Relaxed structures: amorphous SiO2/HfO2 with an oxide layer of 50% Sc and 50% Tl

Each slab has the added oxide between SiO2 below and HfO2 above. Learned potentials melted, quenched and relaxed it. DFT then relaxed only its middle, for up to 12 steps.

A slab (Hf24O104Sc4Si24Tl4), relaxed in r2SCAN:
160
Lattice="10.5 0 0 0 10.5 0 0 0 29" pbc="T T F"
O 4.412 6.795 5.411
O 7.144 5.593 5.512
O 6.762 8.245 5.551
O 9.366 8.758 5.559
O 7.743 0.365 5.745
O 1.712 7.989 5.741
O 1.966 5.513 5.947
Si 6.051 6.814 5.926
O 9.973 4.476 5.994
Si 2.872 6.86 6.132
Si 7.913 9.271 6.14
O 7.751 3.126 6.29
Si 8.308 4.665 6.316
O 5.55 1.588 6.421
Si 0.274 8.526 6.379
Si 7.18 1.645 6.62
Si 0.908 4.649 6.853
O 0.64 10.018 6.87
O 3.124 0.401 6.972
O 1.903 3.441 7.376
Si 4.538 0.977 7.539
O 5.881 6.712 7.538
O 10.245 7.582 7.579
O 8.402 5.485 7.713
O 3.268 7.054 7.709
Si 1.796 0.036 7.841
O 7.734 9.245 7.788
O 4.245 4.676 7.914
O 7.498 1.3 8.198
O 0.429 5.288 8.286
Si 4.544 6.226 8.296
Si 3.195 3.532 8.388
Si 9.655 6.299 8.364
O 5.365 10.351 8.389
O 4.045 2.17 8.497
O 1.057 1.199 8.736
Si 6.973 10.341 8.747
O 2.264 9.379 8.887
O 9.931 3.216 9.312
Si 0.771 2.51 9.664
O 2.352 3.36 9.808
O 4.623 6.407 9.874
O 9.362 6.52 9.885
O 6.937 10.063 10.305
Si 2.696 9.428 10.529
O 4.314 9.267 10.682
O 5.111 4.006 10.812
O 6.951 5.91 10.93
Sc 4.012 2.488 11.135
Tl 8.364 2.963 11.136
Si 5.378 5.576 11.07
O 2.38 0.409 11.212
Si 8.426 6.535 11.215
O 0.66 2.21 11.277
O 8.316 8.142 11.331
Si 5.587 10.073 11.283
O 5.259 1.104 11.523
O 1.978 8.379 11.551
Tl 1.014 5.368 11.702
Si 1.637 1.421 12.299
O 9.173 5.696 12.333
O 4.726 6.015 12.448
Si 7.947 9.178 12.482
O 6.274 9.347 12.576
O 8.742 0.059 12.66
O 2.876 2.354 12.825
Si 1.996 8.298 13.246
O 0.726 1.031 13.554
O 2.558 6.813 13.661
O 3.091 9.396 13.749
O 8.24 8.449 13.89
O 0.554 8.596 13.873
Si 4.081 6.154 13.951
Tl 7.071 2.061 14.168
O 9.29 2.707 14.332
Sc 9.622 9.958 14.441
O 3.872 4.664 14.57
O 5.011 7.196 14.723
Si 0.154 2.083 14.805
Tl 9.398 6.115 14.859
Sc 6.387 8.637 14.891
Sc 3.211 2.865 15.054
O 1.294 3.175 15.183
Si 3.518 9.789 15.291
O 5.081 10.101 15.366
O 2.763 0.715 15.626
O 7.819 0.015 15.663
O 0.039 0.807 15.851
O 7.535 7.634 16.093
O 2.936 8.726 16.398
O 3.16 2.729 17.18
Hf 1.61 0.641 17.325
Hf 7.095 0.595 17.377
O 5.803 2.265 17.461
O 8.304 2.374 17.494
O 0.55 5.838 17.517
O 3.029 5.782 17.527
O 8.293 5.542 17.617
O 0.665 9.278 17.556
O 5.773 5.611 17.675
Hf 1.893 7.506 17.706
O 0.659 2.374 17.772
O 6.146 9.237 17.766
Hf 1.831 4.128 17.912
Hf 7.04 7.237 17.858
Hf 7.114 3.941 18.067
O 3.316 0.384 18.572
O 8.568 0.245 18.758
Hf 4.391 2.248 18.925
O 8.637 7.657 19.022
Hf 9.637 2.191 19.057
Hf 4.37 5.785 19.081
Hf 9.714 5.756 19.058
O 3.318 7.758 19.06
Hf 9.901 9.266 19.134
Hf 4.657 9.356 19.114
O 3.241 3.998 19.361
O 0.523 0.527 19.538
O 8.536 3.935 19.492
O 0.545 4.127 19.535
O 0.636 7.497 19.513
O 5.709 0.617 19.56
O 5.751 3.923 19.568
O 5.745 7.462 19.587
O 4.62 2.275 21.215
O 9.874 2.273 21.191
O 4.619 5.774 21.214
O 9.873 5.772 21.191
O 4.619 9.273 21.215
O 9.873 9.273 21.191
O 1.902 2.267 21.401
O 7.147 2.276 21.399
O 1.901 5.769 21.398
O 7.146 5.773 21.399
O 1.902 9.269 21.401
O 7.144 9.274 21.401
Hf 0.788 0.518 21.679
Hf 6.032 0.525 21.696
Hf 0.787 4.018 21.676
Hf 6.032 4.024 21.697
Hf 0.787 7.519 21.677
Hf 6.032 7.523 21.697
Hf 3.367 2.267 22.798
Hf 8.624 2.273 22.779
Hf 3.366 5.768 22.796
Hf 8.624 5.772 22.779
Hf 3.368 9.268 22.798
Hf 8.623 9.272 22.779
O 9.915 0.523 23.147
O 9.918 4.02 23.147
O 9.917 7.523 23.146
O 2.219 0.518 23.219
O 4.662 0.522 23.171
O 7.476 0.526 23.214
O 2.22 4.018 23.214
O 4.663 4.022 23.172
O 7.478 4.025 23.215
O 2.219 7.517 23.215
O 4.663 7.519 23.172
O 7.477 7.523 23.213

A slab (Hf24O104Sc4Si24Tl4), relaxed in r2SCAN:
160
Lattice="10.5 0 0 0 10.5 0 0 0 29" pbc="T T F"
O 4.008 6.889 5.251
O 0.987 2.714 5.389
O 1.86 5.415 5.377
O 1.375 8.033 5.435
O 0.278 0.039 5.582
O 5.607 4.732 5.621
O 6.736 7.254 5.636
Si 2.464 6.873 5.848
O 9.162 8.438 5.789
Si 5.41 6.345 5.945
O 5.872 1.86 5.972
Si 0.933 4.253 6.011
O 9.908 4.815 6.116
Si 0.179 8.973 6.088
Si 1.073 1.298 6.241
O 6.916 9.828 6.234
Si 6.163 3.413 6.439
Si 7.649 8.38 6.427
O 2.594 0.757 6.462
O 7.766 3.491 6.457
Si 6.219 0.589 6.969
Si 8.824 4.387 7.257
O 1.383 4.031 7.54
O 5.21 6.527 7.544
O 2.664 7.051 7.468
O 4.829 0.07 7.665
O 0.377 8.959 7.686
O 0.527 1.597 7.771
Si 3.307 0.58 7.917
O 5.564 3.476 7.939
O 8.032 5.595 7.936
O 7.77 8.082 8.037
O 7.292 1.156 8.081
Si 3.836 6.4 8.395
O 3.392 2.081 8.539
Si 0.557 3.048 8.519
O 9.531 3.603 8.497
O 3.46 4.846 8.517
Si 4.21 3.451 8.803
O 2.446 10.055 8.879
Si 7.977 6.817 8.956
Si 1.107 9.212 9.114
O 9.457 6.78 9.529
Si 7.032 0.207 9.639
O 5.968 9.401 9.63
O 4.203 7.281 9.704
O 1.329 7.751 9.846
O 6.787 6.828 10.026
O 1.034 3.27 10.063
O 8.369 9.932 10.163
O 0.334 10.085 10.222
Si 5.595 7.958 10.305
O 4.647 3.547 10.354
Tl 7.334 3.606 10.516
O 6.494 1.309 10.639
Si 0.079 7.067 10.606
Si 9.591 9.765 11.238
O 0.334 5.646 11.349
Si 1.088 4.157 11.45
O 9.928 8.121 11.686
O 2.628 4.617 11.752
Tl 4.358 0.453 11.921
Si 4.157 3.883 11.888
O 5.491 8.051 11.893
O 4.921 5.192 12.473
O 9.453 0.052 12.572
O 0.449 3.447 12.716
O 4.059 2.599 12.767
O 8.112 6.215 12.931
Tl 8.263 1.942 13.084
Sc 6.226 6.724 13.14
Sc 3.094 5.889 13.628
Hf 9.904 6.594 13.629
O 1.431 6.936 13.613
Sc 0.666 3.468 14.732
O 4.646 6.649 14.679
O 6.721 8.158 14.774
O 2.47 4.574 14.947
O 10.051 5.171 15.03
O 9.905 1.908 15.069
O 9.328 7.806 15.129
O 5.166 3.735 15.437
Si 8.024 8.695 15.573
Tl 1.828 8.579 15.797
O 8.45 10.236 15.771
Si 8.966 1.254 16.185
O 7.658 2.167 16.335
O 7.284 5.473 16.33
Hf 5.676 6.822 16.314
O 1.667 2.603 16.367
Hf 3.509 3.69 16.448
Sc 9.311 6.066 16.752
Hf 6.525 3.663 16.898
O 7.546 8.057 17.026
O 4.42 7.886 17.372
O 4.859 2.249 17.535
O 0.325 7.253 17.479
O 9.787 1.254 17.648
O 4.751 5.079 17.598
O 9.934 4.437 17.874
Hf 0.822 2.901 18.148
O 2.414 4.096 18.33
Si 7.721 8.082 18.712
O 7.242 3.863 18.835
O 8.208 6.524 18.834
O 2.083 1.572 19.048
O 8.816 9.222 18.985
O 2.382 9.059 19.078
O 7.228 1.018 19.241
Hf 5.346 1.39 19.201
O 6.283 8.454 19.247
Hf 0.912 7.586 19.273
Hf 4.275 8.081 19.32
O 2.638 6.556 19.412
Hf 9.1 0.671 19.508
Hf 3.868 4.85 19.529
Hf 8.826 4.682 19.591
O 10.013 2.744 19.981
O 4.437 10.186 19.975
Hf 2.272 0.178 20.232
O 4.777 2.994 20.177
O 10.351 6.189 20.206
O 5.023 6.335 20.174
O 0.29 10.01 20.217
O 3.618 1.091 21.792
O 8.869 1.094 21.781
O 3.618 4.59 21.792
O 8.872 4.596 21.778
O 3.615 8.098 21.793
O 8.868 8.104 21.778
O 0.9 1.095 21.984
O 6.146 1.092 21.986
O 0.901 4.592 21.98
O 6.146 4.595 21.978
O 0.898 8.096 21.985
O 6.144 8.095 21.979
Hf 5.033 2.843 22.272
Hf 10.286 2.843 22.263
Hf 5.032 6.344 22.273
Hf 10.288 6.344 22.261
Hf 5.03 9.844 22.275
Hf 10.284 9.847 22.266
Hf 2.37 1.091 23.378
Hf 7.624 1.093 23.369
Hf 2.369 4.589 23.376
Hf 7.623 4.595 23.363
Hf 2.368 8.093 23.379
Hf 7.621 8.095 23.364
O 3.666 2.839 23.748
O 8.917 2.845 23.734
O 3.667 6.342 23.748
O 8.919 6.347 23.731
O 8.918 9.847 23.741
O 1.222 2.844 23.799
O 6.477 2.847 23.794
O 1.225 6.341 23.794
O 6.478 6.346 23.792
O 1.222 9.845 23.799
O 3.666 9.842 23.754
O 6.476 9.842 23.797

A slab (Hf24O104Sc4Si24Tl4), relaxed in r2SCAN:
160
Lattice="10.5 0 0 0 10.5 0 0 0 29" pbc="T T F"
O 7.545 0.778 5.319
O 10.329 0.141 5.435
O 1.851 8.677 5.547
O 4.796 1.503 5.663
O 2.276 0.732 5.813
O 6.737 3.185 5.831
O 2.401 5.958 5.765
Si 8.825 0.057 6.047
O 4.416 7.71 6.048
O 8.548 8.969 6.042
Si 6.364 1.635 6.076
Si 1.202 10.078 6.14
O 6.147 5.694 6.243
Si 2.773 7.508 6.2
O 2.776 3.269 6.323
Si 3.366 1.736 6.43
Si 2.027 4.667 6.733
O 0.393 4.509 6.779
Si 6.69 4.343 6.943
O 9.346 6.672 6.983
Si 5.548 6.995 7.004
Si 8.456 7.984 7.308
O 8.212 4.478 7.486
O 6.854 7.806 7.516
O 8.913 0.657 7.579
Si 9.656 5.201 7.594
O 6.475 1.238 7.658
O 0.888 9.844 7.731
O 2.497 7.604 7.8
O 3.584 1.217 7.945
O 5.593 3.934 8.086
O 2.55 5.073 8.221
O 4.798 6.534 8.365
Si 7.773 1.135 8.642
O 9.142 8.653 8.613
Si 3.217 6.475 8.711
Si 0.05 9.358 9.033
O 10.115 5.268 9.142
O 8.456 2.451 9.242
Si 3.618 1.491 9.551
O 7.25 0.03 9.715
Si 5.379 3.914 9.732
O 4.085 2.986 9.878
O 10.028 0.097 9.983
O 0.891 8.422 10.036
O 4.702 0.432 10.198
O 2.774 6.662 10.223
O 2.256 1.366 10.4
O 5.14 5.289 10.516
O 6.529 3.184 10.618
Si 10.479 4.784 10.644
Si 6.098 0.014 10.805
Si 8.109 2.923 10.764
O 1.193 3.739 10.889
Si 1.505 7.301 11.006
O 9.08 4.13 11.191
O 0.398 6.17 11.381
Si 9.586 0.556 11.491
O 8.252 1.555 11.61
Si 1.579 2.3 11.586
O 0.179 1.631 11.96
O 4.955 7.523 11.988
Si 5.276 5.856 12.058
O 6.385 9.949 12.19
O 2.191 7.855 12.363
O 9.361 9.845 12.482
O 6.474 5.311 12.892
O 3.789 5.665 12.893
Si 3.603 7.299 12.94
O 2.393 2.362 12.99
O 4.048 0.459 13.477
O 1.425 0.051 13.83
Tl 9.207 5.561 13.893
Sc 5.327 9.622 13.914
Si 2.671 1.049 14.044
O 3.979 8.028 14.329
Hf 10.231 9.701 14.276
O 10.421 7.817 14.524
Tl 5.141 4.059 14.82
Tl 10.435 2.48 15.583
O 9.315 0.085 15.724
O 2.713 1.35 15.651
Tl 7.466 7.572 15.679
O 5.908 10.045 15.657
O 2.309 6.017 16.049
O 9.78 5.742 16.275
O 5.336 6.223 16.315
Sc 0.597 7.268 16.297
Hf 3.718 7.43 16.352
O 2.165 8.898 16.42
Hf 2.542 0.205 17.368
O 0.684 0.877 17.618
O 10.315 8.616 17.59
O 4.344 8.956 17.646
Hf 5.976 10.3 17.611
O 0.621 3.691 17.735
O 4.072 3.945 17.738
O 7.576 9.041 17.719
O 7.717 3.952 17.832
Hf 2.281 4.939 17.85
O 7.638 6.425 17.815
Sc 9.259 10.396 17.833
O 4.432 1.112 17.981
O 7.301 1.184 18.05
Sc 5.949 5.246 18.071
Hf 9.329 5.263 18.158
O 3.478 6.562 18.3
O 0.854 6.29 18.371
O 2.403 1.355 19.324
Hf 0.633 2.348 19.288
Hf 4.017 2.649 19.286
Hf 7.781 2.639 19.326
Hf 7.592 7.809 19.345
O 9.412 1.378 19.37
Hf 0.385 7.976 19.391
Hf 4.225 8.002 19.448
O 5.818 6.674 19.528
O 9.271 6.661 19.677
O 2.303 8.869 19.734
O 5.861 3.577 19.753
O 2.371 3.938 19.763
O 9.431 3.885 19.816
O 9.28 9.219 19.847
O 5.864 9.297 19.772
O 0.594 2.722 21.483
O 4.095 2.721 21.481
O 7.598 2.723 21.479
O 0.587 7.973 21.476
O 4.096 7.971 21.476
O 7.606 7.973 21.476
O 0.594 0 21.67
O 7.597 0 21.667
O 0.593 5.247 21.672
O 4.094 5.246 21.673
O 7.595 5.249 21.668
O 4.096 10.497 21.672
Hf 2.342 4.132 21.966
Hf 5.845 4.133 21.963
Hf 9.343 4.131 21.963
Hf 2.342 9.386 21.959
Hf 5.848 9.384 21.957
Hf 9.345 9.381 21.961
Hf 0.594 1.466 23.065
Hf 4.096 1.468 23.062
Hf 7.597 1.467 23.061
Hf 0.592 6.72 23.06
Hf 4.095 6.719 23.059
Hf 7.597 6.719 23.059
O 2.345 2.762 23.438
O 5.847 2.761 23.434
O 9.341 2.759 23.437
O 2.341 8.012 23.427
O 5.848 8.011 23.427
O 9.346 8.011 23.439
O 2.345 0.32 23.486
O 5.846 0.319 23.485
O 9.345 0.316 23.488
O 2.343 5.572 23.488
O 5.845 5.571 23.486
O 9.342 5.567 23.488

A slab (Hf24O104Sc4Si24Tl4), relaxed in r2SCAN:
160
Lattice="10.5 0 0 0 10.5 0 0 0 29" pbc="T T F"
O 3.939 5.173 5.319
O 6.318 6.711 5.296
O 1.421 1.264 5.55
O 8.316 8.392 5.474
O 9.181 1.003 5.616
O 1.202 4.577 5.614
O 3.978 0.631 5.75
O 8.992 4.563 5.812
O 10.44 6.802 5.822
O 5.67 9.144 5.782
O 0.269 9.429 5.75
O 6.534 1.057 5.974
Si 5.37 5.598 5.987
Si 0.126 0.5 6.133
O 6.305 4.277 6.144
Si 6.825 8.054 6.057
Si 2.709 4.539 6.206
Si 9.786 8.22 6.181
Si 10.389 5.257 6.295
Si 5.329 0.082 6.425
Si 2.78 1.459 6.419
O 3.137 3.019 6.503
Si 7.97 1.132 6.697
Si 7.769 4.099 6.802
O 8.038 2.604 7.332
O 4.993 6.322 7.388
O 2.613 5.385 7.59
O 0.086 0.824 7.745
O 7.034 8.044 7.686
O 9.595 8.329 7.796
O 8.042 10.459 7.809
O 2.591 0.856 7.92
O 10.423 5.112 7.929
O 5.168 0.045 8.048
O 7.86 4.992 8.152
Si 3.793 6.082 8.431
Si 8.206 8.943 8.375
Si 1.27 0.757 8.847
Si 9.235 4.966 9.021
O 3.121 7.485 9.05
O 1.471 9.722 9.396
Si 4.955 0.316 9.594
O 4.271 5.212 9.695
O 9.405 3.598 9.879
O 1.134 1.824 10.009
O 4.266 1.761 9.962
Si 2.669 8.757 9.97
O 8.296 8.895 9.984
O 9.086 6.143 10.118
O 4.018 9.65 10.209
O 6.419 0.354 10.26
O 6.551 5.695 10.855
Si 4.984 5.352 11.159
Si 9.109 3.226 11.431
Si 8.044 5.97 11.368
O 7.94 2.107 11.472
Si 4.299 2.329 11.475
O 2.108 8.414 11.467
Si 1.3 1.855 11.624
Si 8.537 8.838 11.599
Si 6.916 0.858 11.741
O 5.061 3.755 11.685
O 2.763 2.49 11.987
O 10.081 8.99 12.009
O 0.013 2.732 12.122
O 1.319 0.38 12.222
O 8.546 4.599 12.156
O 8.077 7.373 12.164
O 5.412 1.393 12.288
O 4.301 6.2 12.277
O 7.654 10.023 12.297
Si 1.111 9.277 12.458
Tl 4.561 8.384 13.248
Sc 6.114 3.24 13.641
O 7.317 1.753 14.022
O 1.496 8.991 13.978
O 4.438 2.757 14.523
O 6.909 4.499 14.844
Tl 2.913 4.778 14.771
Tl 10.007 5.041 15.089
Tl 0.2 1.175 15.417
O 3.511 7.44 15.634
O 8.598 10.138 15.551
O 5.49 0.155 15.731
O 7.154 7.65 15.691
Hf 7.271 0.975 15.795
O 0.143 7.213 15.757
Hf 1.746 8.399 15.915
Hf 4.079 1.538 16.079
Sc 8.9 8.333 16.292
O 2.377 2.716 16.448
Sc 5.416 7.506 16.401
O 2.949 10.153 16.52
Hf 7.057 4.208 16.749
O 8.275 2.476 16.904
O 5.705 2.534 17.021
O 0.277 9.489 16.974
O 8.655 5.429 17.222
O 5.548 5.597 17.226
O 0.154 2.018 17.883
O 5.384 8.756 18.011
O 3.762 1.492 18.189
Hf 1.952 2.563 18.343
O 8.539 8.829 18.289
O 2.045 8.092 18.367
Hf 3.361 9.775 18.454
O 1.932 4.54 18.736
O 7.187 0.791 18.809
Hf 8.968 2.052 18.845
Hf 0.185 9.238 18.907
O 7.073 4.026 18.953
Hf 5.529 2.009 19.089
Hf 8.734 5.638 19.146
O 1.757 0.142 19.153
Hf 5.505 5.545 19.225
Hf 6.825 9.169 19.246
O 7.104 6.875 19.425
Sc 1.973 6.235 19.56
O 10.18 7.07 19.594
O 9.64 0.31 19.722
O 4.574 3.741 19.703
O 9.566 3.821 19.699
O 4.096 6.883 19.699
O 4.87 0.1 19.757
O 0.678 1.979 21.324
O 5.929 1.98 21.326
O 0.679 5.489 21.322
O 5.929 5.485 21.326
O 0.68 8.986 21.323
O 5.929 8.986 21.326
O 3.401 1.989 21.52
O 8.651 1.99 21.52
O 3.402 5.489 21.521
O 8.65 5.489 21.518
O 3.401 8.988 21.519
O 8.653 8.987 21.519
Hf 4.517 0.238 21.809
Hf 9.767 0.239 21.807
Hf 4.516 3.739 21.813
Hf 9.764 3.74 21.809
Hf 4.516 7.24 21.81
Hf 9.767 7.239 21.807
Hf 1.931 1.986 22.909
Hf 7.181 1.986 22.91
Hf 1.93 5.488 22.908
Hf 7.181 5.488 22.911
Hf 1.931 8.987 22.908
Hf 7.183 8.987 22.91
O 0.637 0.238 23.28
O 3.078 0.238 23.333
O 5.888 0.239 23.282
O 8.329 0.237 23.333
O 0.638 3.74 23.278
O 3.078 3.738 23.336
O 5.888 3.738 23.284
O 8.329 3.739 23.336
O 0.637 7.24 23.28
O 3.078 7.237 23.334
O 5.888 7.242 23.282
O 8.33 7.236 23.334

A slab (Hf24O104Sc4Si24Tl4), relaxed in r2SCAN:
160
Lattice="10.5 0 0 0 10.5 0 0 0 29" pbc="T T F"
O 1.486 5.811 5.208
O 1.448 0.438 5.502
O 2.027 2.975 5.464
O 0.643 8.482 5.565
O 9.312 0.175 5.883
O 3.98 1.221 5.88
Si 1.259 4.335 5.922
O 6.756 0.891 6.045
O 10.128 4.132 5.961
Si 1.515 7.2 6.117
O 5.111 9.277 6.126
Si 0.287 9.986 6.124
Si 2.407 1.551 6.198
O 3.102 7.544 6.331
Si 5.26 0.381 6.45
Si 8.188 0.898 6.857
Si 4.492 8.036 7.009
O 7.865 5.227 7.138
O 8.543 2.497 7.184
Si 9.067 4.085 7.217
O 5.612 6.841 7.205
O 1.867 4.511 7.425
O 0.76 6.857 7.524
O 0.387 9.993 7.747
O 2.063 1.444 7.828
Si 6.961 6.324 8.003
O 5.217 0.581 8.051
O 8.077 10.421 8.202
Si 0.943 5.465 8.345
O 7.754 7.709 8.436
O 10.018 4.666 8.468
O 4.125 8.691 8.466
Si 0.948 0.635 8.749
Tl 4.056 3.205 9.205
Si 7.728 9.157 9.189
Si 4.861 9.972 9.159
O 10.433 1.803 9.299
O 6.742 5.448 9.379
O 1.694 5.715 9.707
O 6.235 9.399 9.769
O 1.541 10.207 9.926
O 4.065 0.364 10.204
O 8.086 3.232 10.31
O 8.735 9.082 10.421
Si 9.516 2.362 10.609
Si 7.585 4.811 10.657
O 8.95 5.575 11.034
Si 1.998 6.191 11.23
O 2.277 7.806 11.175
O 9.201 0.957 11.319
Si 1.683 9.344 11.316
O 10.406 3.436 11.442
O 3.087 2.332 11.557
O 3.172 5.106 11.644
Si 3.787 0.81 11.764
Si 9.23 9.884 11.751
O 6.566 5.078 11.901
O 0.239 9.33 11.996
Si 9.977 4.892 12.139
O 0.744 5.905 12.163
O 2.695 10.204 12.245
Si 3.282 3.69 12.5
O 5.112 0.833 12.583
O 4.862 3.528 12.872
O 8.397 9.526 13.069
Si 5.948 4.694 13.363
O 9.352 4.755 13.562
O 8.204 1.498 13.698
O 2.264 3.737 13.711
Sc 6.294 1.839 13.847
O 6.98 3.864 14.27
Si 8.21 0.036 14.389
O 5.088 5.509 14.457
O 1.296 1.537 14.933
Tl 1.697 9.329 14.996
O 6.666 10.478 14.969
Si 1.687 3.084 15.124
O 5.175 2.265 15.477
Hf 8.812 4.383 15.482
O 9.335 10.295 15.503
O 0.337 3.798 15.673
Tl 5.508 7.955 15.65
Hf 5.054 4.12 16.108
O 8.291 6.181 16.093
O 2.874 3.346 16.218
Sc 10.259 1.388 16.288
O 8.612 2.544 16.269
O 3.675 10.007 16.267
Sc 5.287 0.567 16.481
O 6.722 4.12 17.087
Tl 2.428 6.521 17.074
O 1.528 1.15 17.845
O 1.418 8.586 17.758
O 6.814 0.926 17.903
O 4.203 4.402 17.933
O 6.842 8.259 17.857
O 9.17 4.597 18.026
O 4.176 1.206 18.134
Hf 8.163 6.564 18.054
O 4.119 8.172 18.071
O 9.341 8.207 18.118
O 9.37 1.039 18.151
Hf 2.888 2.755 18.295
Hf 7.998 2.777 18.268
Hf 2.905 9.834 18.269
Hf 8.033 9.828 18.523
O 6.563 6.163 19.234
O 1.171 6.263 19.194
O 1.24 3.128 19.384
Hf 0.331 8.158 19.484
Hf 0.271 1.119 19.617
O 6.505 2.973 19.588
Hf 10.463 4.733 19.627
Hf 5.385 8.033 19.552
Sc 5.514 1.053 19.713
Hf 5.277 4.658 19.657
O 1.411 9.947 19.849
O 6.655 9.778 19.92
O 9.255 2.849 20.017
O 9.239 6.411 20.018
O 4.098 9.847 20.019
O 3.924 2.947 20.065
O 4.188 6.361 20.133
O 9.382 9.908 20.068
O 5.218 1.132 21.718
O 10.464 1.142 21.706
O 5.222 4.635 21.716
O 10.466 4.639 21.71
O 5.222 8.127 21.721
O 10.469 8.136 21.711
O 2.691 1.127 21.902
O 7.937 1.142 21.91
O 2.691 4.627 21.904
O 7.939 4.644 21.915
O 2.695 8.126 21.909
O 7.94 8.139 21.913
Hf 3.807 2.879 22.196
Hf 9.053 2.892 22.195
Hf 3.809 6.375 22.199
Hf 9.055 6.391 22.199
Hf 3.808 9.878 22.201
Hf 9.052 9.891 22.193
Hf 1.218 1.13 23.29
Hf 6.469 1.137 23.304
Hf 1.219 4.628 23.294
Hf 6.468 4.637 23.306
Hf 1.22 8.128 23.295
Hf 6.47 8.135 23.308
O 2.367 2.876 23.717
O 5.175 2.887 23.673
O 7.617 2.889 23.726
O 10.425 2.887 23.666
O 2.364 6.375 23.718
O 5.172 6.379 23.681
O 7.617 6.391 23.732
O 10.423 6.386 23.672
O 2.362 9.877 23.718
O 5.171 9.884 23.68
O 7.614 9.889 23.723
O 10.422 9.891 23.665

A slab (Hf24O104Sc4Si24Tl4), relaxed in r2SCAN:
160
Lattice="10.5 0 0 0 10.5 0 0 0 29" pbc="T T F"
O 3.78 10.468 5.222
O 1.109 0.936 5.301
O 9.047 0.356 5.512
O 6.567 9.819 5.481
O 8.426 7.992 5.639
Si 2.573 0.771 5.982
Si 8.095 9.594 6.013
Si 10.237 1.318 6.136
O 10.096 2.97 6.146
O 6.473 6.124 6.138
Si 5.128 10.182 6.146
O 3.135 2.263 6.32
O 8.878 5.301 6.385
Si 7.968 6.648 6.495
O 5.051 3.951 6.666
O 5.435 1.147 6.828
O 4.681 8.892 7.032
Si 4.541 2.48 7.116
Si 9.962 4.317 7.108
Si 5.628 5.337 7.289
O 0.673 5.413 7.388
O 2.347 10.496 7.417
O 8.275 9.634 7.626
O 10.433 0.871 7.691
O 2.32 7.533 7.806
O 4.578 6.407 7.896
Si 3.906 7.888 8.045
O 7.896 7.128 8.064
Si 0.96 6.769 8.282
O 10.276 7.886 8.269
Si 1.273 0.52 8.522
O 6.603 4.826 8.487
O 9.624 3.639 8.555
Si 8.754 8.41 8.578
O 4.354 2.448 8.723
O 2.01 1.725 9.227
O 4.184 8.513 9.473
O 1.546 6.203 9.74
O 0.62 10.105 9.727
Si 3.456 1.888 9.933
O 8.263 2.282 10.045
Si 5.757 5.2 9.982
Si 9.489 3.357 10.117
O 4.081 5.027 10.087
O 8.807 8.831 10.127
O 5.986 6.774 10.385
O 4.14 0.554 10.513
Si 2.782 5.844 10.755
Si 4.826 7.837 10.784
Si 9.956 9.769 10.837
O 0.285 2.783 10.927
O 8.957 4.617 11.006
O 2.982 2.763 11.223
O 6.364 4.331 11.203
Si 7.919 1.521 11.426
O 9.113 0.461 11.529
O 6.5 0.828 11.456
O 3.551 7.104 11.478
O 5.403 9.009 11.694
Si 5.087 0.123 11.769
Si 1.532 2.334 11.884
O 1.987 5.184 11.987
Si 7.756 4.269 12.072
O 1.637 0.747 12.174
O 0.118 9.165 12.183
O 7.942 2.701 12.555
O 4.504 0.387 13.223
Si 0.832 10.255 13.23
O 1.482 3.092 13.339
O 7.808 5.175 13.379
Si 1.77 4.708 13.5
O 10.464 0.817 14.08
O 1.604 9.246 14.225
O 0.492 5.289 14.348
Tl 4.1 8.705 14.3
O 2.966 5.028 14.522
Tl 4.358 2.164 14.748
Tl 8.451 9.141 14.704
Sc 9.054 5.161 14.921
Tl 5.426 5.593 15.1
Sc 0.301 1.944 15.744
O 8.814 6.901 15.784
O 9.332 3.385 15.874
O 3.113 10.457 16.069
Sc 1.711 5.312 16.167
Sc 1.496 9.13 16.245
O 2.518 7.253 16.418
O 2.036 3.2 16.512
O 10.316 10.443 16.464
O 7.735 5.198 17.623
O 10.394 5.274 17.634
O 0.077 8.201 17.635
O 7.779 1.716 17.718
O 4.978 1.834 17.698
O 4.956 5.419 17.713
O 7.946 8.897 17.714
O 10.301 1.972 17.823
Hf 8.88 6.989 17.795
O 5.043 8.706 17.763
Hf 3.928 0.006 17.851
Hf 8.987 0.122 18.018
Hf 8.856 3.533 17.953
O 2.568 5.227 18.003
Hf 3.443 3.314 18.16
Hf 3.626 7.068 18.171
O 2.471 9.164 18.349
O 2.602 1.389 18.589
Hf 6.27 5.279 19.234
Hf 6.309 1.769 19.304
O 7.4 7.012 19.336
Hf 6.388 8.79 19.315
Hf 0.92 1.92 19.437
Hf 0.99 5.282 19.374
Hf 0.897 8.543 19.395
O 7.369 3.513 19.462
O 7.485 0.045 19.594
O 2.16 6.982 19.631
O 10.365 10.474 19.649
O 2.091 3.55 19.678
O 4.93 0.014 19.767
O 4.833 3.503 19.753
O 10.058 3.595 19.765
O 10.072 6.931 19.795
O 4.908 7.036 19.829
O 0.765 1.759 21.461
O 6.018 1.759 21.466
O 0.768 5.255 21.459
O 6.017 5.26 21.467
O 0.767 8.756 21.461
O 6.02 8.756 21.465
O 3.492 1.761 21.663
O 8.738 1.76 21.654
O 3.49 5.262 21.661
O 8.74 5.263 21.654
O 3.49 8.763 21.663
O 8.742 8.76 21.655
Hf 9.855 0.012 21.942
Hf 9.854 3.511 21.941
Hf 9.856 7.011 21.942
Hf 4.606 0.012 21.954
Hf 4.606 3.513 21.951
Hf 4.604 7.013 21.953
Hf 2.019 1.76 23.047
Hf 7.272 1.758 23.049
Hf 2.018 5.258 23.047
Hf 7.273 5.261 23.048
Hf 2.017 8.76 23.048
Hf 7.274 8.757 23.049
O 0.726 0.01 23.416
O 5.98 0.01 23.423
O 0.725 3.511 23.415
O 5.979 3.513 23.424
O 0.725 7.011 23.416
O 5.978 7.015 23.423
O 3.166 0.011 23.478
O 8.421 0.009 23.47
O 3.166 3.511 23.475
O 8.419 3.511 23.467
O 3.164 7.011 23.476
O 8.421 7.009 23.471
